Relaxed structures: I4/mmm In(101) on P-3m1 NiTe2(0001)

4 cells of In(101) on 3 of NiTe2(0001), with [1-1-1] along [1-100]; the film is strained by +0.8% and +0.2% in the plane and −0.6% along its normal. The learned potential PET-MAD placed the film on the substrate, for up to three pairs of terminations. DFT then relaxed up to 6 Å on each side of the interface, with the rest of the substrate held and the rest of the film rigid, and the same atoms of each slab alone.

The strained slab of I4/mmm In(101) alone (In20), relaxed in r2SCAN+rVV10:
20
Lattice="0 6.6667 0 -5.7736 -3.3334 0 0 0 24" pbc="T T F"
In -4.769 -1.815 6.71
In -1.879 -0.155 6.707
In -4.76 1.519 6.705
In -1.878 3.183 6.706
In -3.819 -0.161 9.367
In -0.931 1.506 9.368
In -3.818 3.17 9.368
In -0.933 4.839 9.368
In -5.752 -0.126 11.986
In -2.865 1.541 11.986
In -5.752 3.208 11.986
In -2.865 4.875 11.986
In -4.8 -1.782 14.594
In -1.913 -0.115 14.594
In -4.8 1.551 14.594
In -1.913 3.218 14.594
In -3.845 -0.096 17.288
In -0.959 1.57 17.288
In -3.845 3.237 17.288
In -0.959 4.904 17.288
